Relaxed structures from a DFT study of randomly placed Al atoms on W sites in W2N (I41/amd); 3.1 per 100 lattice sites, or 5% of the W sites

They can include metastable forms, forms that only their symmetry keeps from distorting, and reference structures, such as a clean host or a free molecule. Many lattices were held, and may come from another functional. Learned potentials proposed many of the starting structures, and made any amorphous part.

A periodic cell (6 Al, 64 N and 122 W atoms), relaxed in PBEsol with the lattice free:
192
Lattice="-6.3674 -10.6299 -3.944 10.6145 -6.3829 -3.9338 2.1295 -6.3704 11.8" pbc="T T T"
W 2.12 -14.857 -6.05
N 4.24 -14.881 -5.898
W 4.213 -17.006 -5.805
W 4.235 -12.772 -5.764
W 6.383 -12.752 -4.07
W 6.407 -8.512 -4.063
N 2.124 -14.905 -3.956
W -2.117 -12.762 -4.045
W 2.122 -12.748 -4.04
N 6.366 -14.886 -3.919
N -2.137 -10.631 -3.857
N 2.105 -10.636 -3.897
N 6.359 -10.631 -3.936
W -0.005 -14.891 -3.807
W 4.25 -14.915 -3.795
W -0.028 -10.681 -3.775
W 4.223 -10.693 -3.827
W 8.496 -10.657 -3.81
W -4.237 -10.612 -3.774
W 0.013 -8.447 -2.191
W -4.243 -12.811 -2.097
W 0.002 -12.825 -2.132
W 4.247 -12.755 -2.125
W 8.49 -12.827 -2.112
W -4.251 -8.464 -2.088
W 4.232 -8.527 -2.142
W 8.494 -8.499 -2.087
W 4.236 -4.211 -2.13
W 4.272 -17.014 -2.018
N 2.121 -12.751 -1.955
N 6.372 -12.763 -1.973
N -2.117 -12.719 -1.955
N -2.122 -8.532 -1.972
N 2.113 -8.507 -2.001
N 6.36 -8.505 -1.978
N 2.12 -4.253 -1.951
N 6.359 -4.251 -1.958
N 2.12 -17.007 -1.939
N 6.418 -17.01 -1.943
W 2.098 -14.895 -1.855
W -2.111 -6.394 -1.874
W 6.403 -14.894 -1.82
Al -2.184 -10.623 -1.836
W 2.174 -10.627 -1.792
W 6.351 -10.623 -1.841
W 2.106 -6.386 -1.811
W 6.408 -6.386 -1.827
W 4.225 -19.136 -0.111
W -0.031 -14.886 -0.093
W 4.243 -14.879 -0.115
W -4.315 -10.627 -0.132
Al 0.032 -10.591 -0.146
W 4.309 -10.625 -0.105
W 8.509 -10.641 -0.125
N -0.001 -8.531 -0.058
W -0.07 -6.386 -0.119
W 4.293 -6.389 -0.132
W 8.532 -6.384 -0.104
W -0.014 -2.125 -0.125
N 4.25 -12.755 -0.037
N 8.501 -12.774 -0.019
N -4.226 -12.737 0
N 0.005 -12.744 -0.023
N 4.246 -8.506 -0.035
N 8.52 -8.522 0.007
N -0.001 -4.253 -0.017
N 4.235 -4.262 -0.041
N 4.254 -17.009 0.111
W 2.125 -12.789 0.127
W 6.374 -12.72 0.123
Al 2.094 -8.491 0.091
W 6.355 -8.501 0.113
W 10.626 -8.463 0.139
W -2.115 -8.431 0.134
W 2.119 -4.26 0.131
W 2.156 -17.017 0.173
W 6.356 -17.005 0.185
W -2.114 -12.814 0.162
W -2.081 -10.604 1.734
W 6.374 -19.212 1.837
W -2.121 -14.86 1.82
W 2.12 -10.673 1.752
W 6.387 -10.602 1.832
W 10.624 -10.612 1.813
W 6.376 -6.406 1.817
W 2.125 -6.345 1.793
W 2.131 -19.191 1.854
W 2.13 -14.84 1.855
W 6.37 -14.832 1.853
N 0.023 -10.618 1.879
N 4.254 -19.134 1.969
N 0.002 -14.876 2.015
N 4.247 -14.874 1.97
N 8.503 -14.88 1.98
N 4.252 -10.608 1.996
N 8.5 -10.623 1.974
N 0.003 -6.364 1.983
N 4.244 -6.377 1.963
N 0.005 -2.116 1.976
W -0.012 -16.997 2.052
Al 4.25 -16.998 2.133
W 0.053 -12.768 2.063
W 4.23 -12.756 2.062
W 8.46 -12.77 2.077
W -4.252 -12.743 2.097
W -0.026 -8.492 2.066
W 4.282 -8.503 2.096
W 8.472 -8.498 2.104
W 0.053 -4.238 2.084
W 4.23 -4.236 2.06
Al 2.125 -8.511 3.735
W 6.371 -21.277 3.798
W 2.086 -17.014 3.771
W 6.406 -17.012 3.758
W 10.619 -12.756 3.795
W -2.092 -12.726 3.801
W 2.169 -12.729 3.798
W 6.323 -12.748 3.796
W -2.097 -8.524 3.815
W 6.384 -8.501 3.811
W 2.166 -4.266 3.811
N 6.375 -19.131 3.939
N -2.104 -14.863 3.908
N -2.129 -10.623 3.856
N 2.144 -10.62 3.898
N 6.371 -10.64 3.928
N 10.62 -10.632 3.903
N 2.124 -6.383 3.92
N 6.371 -6.397 3.901
N 2.137 -19.131 3.954
N 2.136 -14.893 3.965
N 6.362 -14.89 3.96
W 0.012 -10.656 3.987
W 4.255 -19.103 4.081
W -4.239 -14.903 4.059
W 0.025 -14.902 4.113
W 8.478 -14.898 4.076
W 4.251 -14.848 4.091
W 4.251 -10.709 4.083
W 8.497 -10.629 4.07
W 0.003 -6.316 4.077
W 4.245 -6.316 4.051
W 0.009 -12.762 5.744
W 0.039 -8.506 5.73
W 4.227 -8.497 5.725
W 0.02 -17.012 5.826
W 4.245 -17.027 5.77
W 8.486 -16.982 5.766
W 4.249 -12.778 5.778
W 8.492 -12.798 5.775
N 2.133 -8.496 5.759
N -2.13 -17.001 5.916
N 2.14 -16.996 5.883
N 6.369 -16.995 5.865
N 2.128 -12.757 5.898
N 10.618 -12.771 5.891
N -2.115 -12.749 5.895
N 6.373 -12.75 5.888
N 6.37 -8.49 5.91
N 2.128 -4.24 5.913
W 2.144 -19.13 6.044
W -2.157 -14.877 6.004
W 10.608 -14.887 6.02
W -2.083 -10.617 5.972
W 2.115 -10.621 5.989
W 6.378 -10.605 6.025
W 10.643 -10.625 6.004
W 2.13 -6.372 6.011
W 2.106 -14.876 6.078
W 6.418 -14.872 6.063
W 0.014 -10.623 7.72
W 8.481 -10.64 7.743
W -0.043 -14.869 7.75
Al 4.262 -14.895 7.753
N 0.003 -12.741 7.831
W 4.236 -10.622 7.756
N -0.022 -8.498 7.843
N 4.271 -8.48 7.829
W 4.283 -6.376 7.755
N 8.493 -12.757 7.875
N 4.255 -12.739 7.894
W 2.123 -8.504 7.884
W 10.618 -12.758 7.981
W -2.125 -12.73 7.988
W 2.143 -12.685 7.99
W 6.372 -12.675 7.989
W 6.382 -8.461 8.003
W 2.128 -10.619 9.686
W 2.128 -6.37 9.673
N 0.009 -10.624 9.824
W 4.253 -8.49 9.934
N 2.123 -6.375 11.768

A periodic cell (6 Al, 64 N and 122 W atoms), relaxed in PBEsol with the lattice free:
192
Lattice="-8.4926 -4.2592 7.8845 -8.4946 4.2583 -7.8876 -0.0019 -12.7129 -7.8517" pbc="T T T"
N -8.5 -6.338 -13.773
W -8.499 -8.459 -13.646
W -10.624 -8.472 -11.965
W -6.368 -8.472 -11.95
N -10.614 -6.356 -11.757
N -6.378 -6.335 -11.791
W -12.746 -10.586 -11.677
W -8.501 -10.593 -11.667
W -4.245 -10.55 -11.693
W -8.506 -6.334 -11.672
W -8.488 -2.119 -11.657
W -8.506 -8.473 -9.975
W -12.732 -8.45 -9.97
W -8.483 -4.207 -9.967
N -10.624 -8.451 -9.873
N -6.383 -8.468 -9.854
W -4.255 -8.453 -9.942
N -6.37 -4.235 -9.885
W -8.485 0.021 -9.94
W -10.612 -10.583 -9.7
W -6.37 -10.598 -9.723
W -6.326 -6.346 -9.681
N -10.615 -4.225 -9.719
W -10.651 -6.326 -9.629
W -12.732 -10.572 -7.961
W -8.486 -10.573 -7.97
W -4.269 -10.608 -8.002
W -12.819 -6.334 -7.966
Al -8.486 -6.329 -8.021
W -4.198 -6.343 -7.99
W -8.405 -2.115 -8.005
W -8.507 2.143 -8.01
N -12.745 -12.698 -7.856
N -8.487 -8.452 -7.865
N -12.738 -8.446 -7.876
N -8.489 -4.243 -7.877
N -8.493 0.024 -7.891
W -14.871 -12.711 -7.784
W -10.623 -12.746 -7.765
W -10.613 -8.524 -7.774
W -6.365 -8.543 -7.754
N -4.24 -8.475 -7.845
W -6.358 -4.167 -7.784
N -4.242 -4.235 -7.803
W -6.371 -12.745 -7.74
W -2.113 -12.698 -7.746
W -14.867 -8.433 -7.725
W -2.122 -8.444 -7.733
Al -10.599 -4.259 -7.698
Al -10.596 0.024 -7.715
Al -6.377 0.007 -7.714
W -10.622 -2.109 -6.153
W -10.614 -10.581 -6.052
W -6.371 -6.335 -6.084
W -2.126 -6.306 -6.069
W -10.624 2.174 -6.059
W -6.359 2.171 -6.071
W -14.873 -10.592 -6.02
W -6.37 -10.6 -6.026
W -2.133 -10.596 -5.991
N -8.486 -6.352 -5.996
W -14.883 -6.316 -6.017
W -6.354 -2.115 -6.042
N -12.738 -10.603 -5.857
N -8.497 -10.602 -5.867
N -4.253 -10.596 -5.898
N -12.764 -6.36 -5.86
W -10.613 -6.383 -5.944
N -4.24 -6.349 -5.902
N -12.738 -2.124 -5.89
N -8.505 -2.115 -5.903
N -8.488 2.129 -5.907
W -12.776 -12.714 -5.77
W -8.485 -12.722 -5.765
W -4.22 -12.72 -5.781
W -12.718 -8.479 -5.78
W -8.508 -8.481 -5.786
W -4.258 -8.477 -5.754
W -12.749 -4.24 -5.758
W -8.481 -4.231 -5.787
N -4.242 -2.123 -5.786
W -8.496 0.006 -5.775
W -4.256 -4.219 -5.689
W -14.867 -8.467 -4.086
W -10.618 -8.469 -4.069
W -6.353 -8.469 -4.078
W -10.61 -4.216 -4.075
W -6.458 -4.227 -4.097
W -10.59 -0.01 -4.117
W -6.455 0.016 -4.08
W -10.636 -12.707 -4.023
W -6.362 -12.716 -4.036
N -10.63 -10.573 -3.958
N -2.11 -6.352 -3.989
N -6.357 -6.342 -3.976
W -14.829 -4.226 -3.985
N -10.633 -2.116 -4.034
N -6.382 -2.106 -3.953
N -10.617 2.121 -3.951
N -6.37 2.133 -3.97
N -10.619 -14.825 -3.931
N -6.37 -14.837 -3.909
N -6.375 -10.584 -3.931
W -2.123 -8.449 -3.943
N -14.851 -6.365 -3.924
W -8.525 -6.347 -3.879
W -2.065 -4.241 -3.926
N -14.849 -2.088 -3.927
W -8.496 -14.854 -3.803
W -12.76 -10.621 -3.759
W -8.503 -10.63 -3.777
W -4.226 -10.608 -3.79
W -12.707 -6.358 -3.757
W -4.252 -6.415 -3.815
N -10.615 -6.348 -3.808
W -12.749 -2.114 -3.793
W -8.49 -2.103 -3.82
Al -4.237 -2.128 -3.757
W -8.491 -12.747 -2.073
W -4.25 -8.485 -2.068
W -4.25 -4.281 -2.105
W -12.714 -4.203 -2.062
W -8.499 -4.181 -2.084
W -12.741 0.017 -2.094
W -8.506 0.023 -2.099
W -4.247 0.048 -2.128
W -12.739 -8.524 -2.033
N -10.616 -8.485 -1.984
W -8.496 -8.538 -2.044
N -6.368 -8.487 -1.986
N -6.363 -4.252 -1.996
N -10.607 -4.246 -1.981
N -14.869 -0.007 -2.028
N -10.622 0.027 -2.015
N -6.365 -0.01 -1.982
N -2.125 -0.031 -1.983
N -10.619 -12.757 -1.934
N -6.365 -12.729 -1.934
W -10.619 -10.6 -1.852
W -6.368 -6.369 -1.877
W -2.142 -6.374 -1.868
N -14.848 -4.254 -1.862
W -10.611 -2.127 -1.912
W -10.62 -14.856 -1.84
W -6.399 -14.842 -1.814
W -6.383 -10.599 -1.832
Al -10.623 -6.363 -1.785
W -14.864 -6.339 -1.819
N -2.126 -4.273 -1.813
W -14.857 -2.152 -1.813
W -2.119 -2.157 -1.785
W -6.403 -2.127 -1.839
W -8.475 -6.36 -0.152
W -8.492 -2.118 -0.155
W -8.511 -14.849 -0.097
W -8.518 -10.608 -0.104
W -4.362 -6.357 -0.119
W -12.682 -2.117 -0.138
W -4.299 -2.123 -0.13
N -8.495 -16.958 0.038
N -8.491 -12.722 0.029
N -4.259 -8.471 0.013
W -12.733 -6.36 -0.035
N -12.755 -4.222 0.031
N -8.509 -4.241 0.017
N -4.26 -4.239 -0.027
N -8.491 -0.006 -0.006
N -4.238 -0.003 -0.026
W -10.625 -8.492 0.136
N -8.51 -8.472 0.065
W -6.376 -8.454 0.116
W -6.372 -4.277 0.107
W -10.636 -4.237 0.143
W -6.397 -6.367 1.85
W -10.622 -2.163 1.829
W -6.38 -2.129 1.842
W -10.607 -6.34 1.859
N -8.502 -2.142 1.944
N -8.513 -10.609 2.008
N -8.502 -6.39 1.958
N -12.743 -2.137 1.953
N -4.247 -2.132 1.97
W -8.471 -12.732 2.129
W -8.5 -4.255 2.105
W -4.261 -4.256 2.086
W -8.472 -8.5 2.157
W -12.71 -4.275 2.17
W -10.59 -4.251 3.813
W -6.325 -4.248 3.774
N -10.603 -6.358 3.961
W -8.497 -6.401 4.073
W -8.486 -4.239 5.794

A periodic cell (6 Al, 64 N and 122 W atoms), relaxed in PBEsol with the lattice free:
192
Lattice="-6.3659 -10.6238 -3.9407 12.7281 -4.2452 -0.0051 -2.1269 -6.369 11.8153" pbc="T T T"
N 6.356 -14.855 -3.885
W 0.004 -12.794 -2.087
W -4.24 -8.515 -2.084
W 0.002 -8.446 -2.078
W 4.236 -8.414 -2.089
N 2.104 -12.755 -1.98
W 4.229 -12.789 -2
N 6.378 -12.76 -1.99
N -2.129 -12.74 -1.965
N -2.115 -8.506 -1.978
N 2.119 -8.474 -2.004
W 6.385 -10.617 -1.892
W -2.107 -6.376 -1.896
W 6.374 -14.86 -1.765
W -2.153 -10.621 -1.847
Al 2.104 -10.619 -1.792
W 4.274 -10.608 -0.183
W 8.441 -10.618 -0.164
W 0.044 -6.359 -0.153
W 8.499 -6.363 -0.158
W -0.008 -14.863 -0.13
Al 4.232 -14.863 -0.137
N -4.245 -12.737 -0.052
W -0.023 -10.623 -0.064
W 4.205 -6.348 -0.126
W -0.021 -2.114 -0.136
W 4.261 -2.093 -0.126
N -0.006 -12.748 0.014
W -4.218 -10.632 -0.024
N -4.241 -8.469 0.014
N -0.004 -8.469 0.028
N 4.242 -8.477 0.006
N 8.491 -8.48 -0.016
N 0.006 -4.234 0.008
N 4.254 -4.228 0.015
N 8.495 -4.23 0.024
W -6.376 -12.817 0.122
W -2.117 -12.726 0.137
N 4.242 -12.686 0.124
W 6.335 -12.679 0.127
W -2.123 -8.538 0.125
W 6.36 -8.508 0.096
W 2.119 -8.437 0.118
W 2.126 -4.255 0.103
W 10.61 -4.253 0.124
W -2.113 -4.187 0.117
W 6.382 -4.222 0.133
W 2.154 -12.713 0.158
W 2.143 -14.911 1.805
N 4.241 -14.919 1.836
W 6.333 -14.921 1.814
W 6.343 -10.549 1.837
W 2.113 -6.383 1.84
W 10.609 -6.383 1.817
W -2.13 -6.346 1.826
W 6.365 -6.342 1.823
W 2.122 -2.086 1.803
W -2.12 -14.869 1.854
W -2.111 -10.634 1.859
W 2.145 -10.552 1.851
N 4.245 -10.574 1.905
N 8.477 -10.641 1.925
N -0.007 -6.374 1.941
N 8.484 -6.383 1.932
N -0.003 -14.878 1.954
N 4.236 -6.337 1.978
N 0.008 -2.117 1.961
W 4.198 -17.008 2.069
N -4.251 -14.868 2.111
W -4.24 -12.752 2.073
Al 4.247 -12.77 2.087
W -0.015 -12.737 2.119
N -4.249 -10.643 2.087
N 0.015 -10.63 2.057
W -4.228 -8.536 2.119
W 0.033 -8.521 2.131
W 4.236 -8.477 2.092
W 8.492 -8.51 2.076
W -0.026 -4.252 2.104
W 4.284 -4.235 2.118
W 8.466 -4.236 2.136
W -6.46 -12.756 3.818
W -2.061 -12.755 3.816
W 2.164 -12.757 3.755
W 6.328 -12.748 3.771
W -2.13 -8.504 3.809
W 2.171 -8.484 3.815
W 6.367 -8.483 3.814
W 10.609 -8.5 3.801
W 2.099 -17.013 3.869
N -6.38 -14.887 3.928
N -2.138 -14.884 3.934
N 2.096 -14.886 3.917
N 6.373 -14.878 3.91
N -2.109 -10.633 3.921
N 2.109 -10.627 3.928
N 6.377 -10.618 3.937
N -2.111 -6.391 3.924
N 6.36 -6.358 3.92
N 10.608 -6.384 3.926
W 2.095 -4.221 3.939
W -0.018 -14.887 4.043
W 4.245 -14.888 3.963
W 4.232 -10.633 4.023
W 8.484 -10.64 4.019
W 0.001 -6.362 4.039
N 2.126 -6.371 3.952
W 8.486 -6.431 4.024
Al -4.247 -14.882 4.108
Al -4.232 -10.622 4.078
Al -0.02 -10.628 4.086
W 4.241 -6.39 4.079
W -4.255 -17.037 5.741
W 4.231 -16.964 5.725
W 0.021 -12.794 5.721
W 4.236 -12.755 5.727
W -4.246 -12.744 5.67
W 8.46 -12.747 5.718
W 4.243 -8.562 5.763
W 0.001 -8.482 5.755
W 8.48 -8.532 5.765
W -0.012 -4.298 5.793
N -2.151 -16.981 5.941
W -0.015 -16.972 5.86
N -6.359 -12.732 5.93
N -2.127 -12.748 5.927
N 2.124 -12.745 5.87
N 6.351 -12.747 5.889
N -2.135 -8.508 5.92
N 2.115 -8.496 5.902
N 6.359 -8.505 5.915
N 10.597 -8.523 5.893
W 2.114 -19.088 6.014
N 2.135 -16.974 5.998
W -6.384 -14.856 6.033
W -2.108 -14.867 6.046
W 2.109 -14.884 6.014
W 6.342 -14.871 6.021
W -2.141 -10.62 6.049
W 2.142 -10.618 6.027
W 6.36 -10.621 6.03
W -2.131 -6.387 6.019
W 6.39 -6.372 6.02
W 2.096 -6.352 6.068
W -0.002 -19.105 7.749
W 4.255 -19.096 7.729
W -4.265 -14.857 7.732
W -0.033 -14.854 7.728
W 4.283 -14.875 7.726
W 8.485 -10.654 7.725
W -4.231 -10.645 7.721
W -0.017 -10.633 7.725
W 4.195 -10.636 7.746
N 4.228 -16.991 7.82
N -4.248 -12.752 7.795
N -0.01 -12.752 7.822
N 4.236 -12.757 7.831
N 8.48 -12.769 7.827
W -0.057 -6.397 7.756
W 4.312 -6.377 7.769
N -4.247 -16.975 7.854
N -0.013 -8.517 7.864
N 4.232 -8.508 7.861
N 8.458 -8.528 7.858
W -6.392 -16.96 8.018
N 0.003 -16.986 7.986
W 6.358 -16.996 8.017
W 6.355 -12.753 7.995
W -2.126 -12.733 8.014
W 2.116 -12.7 7.974
W -2.128 -8.48 8.014
W 2.114 -8.529 7.99
W 10.6 -8.478 7.986
W 6.353 -8.44 8.014
W -2.098 -16.979 8.056
W 2.09 -17.042 8.118
W 6.354 -14.875 9.71
W -2.129 -10.62 9.725
W 2.112 -10.595 9.722
W 6.366 -10.607 9.727
N 4.226 -14.863 9.818
N -4.256 -10.604 9.83
N -0.006 -10.575 9.819
N 4.238 -10.601 9.846
N 8.481 -10.586 9.829
W -2.136 -6.357 9.755
W -0.001 -12.726 9.927
W 4.21 -12.73 9.936
W 8.475 -12.724 9.932
N -0.002 -6.343 9.86
W 0.011 -8.472 9.968
W 4.225 -8.475 9.965
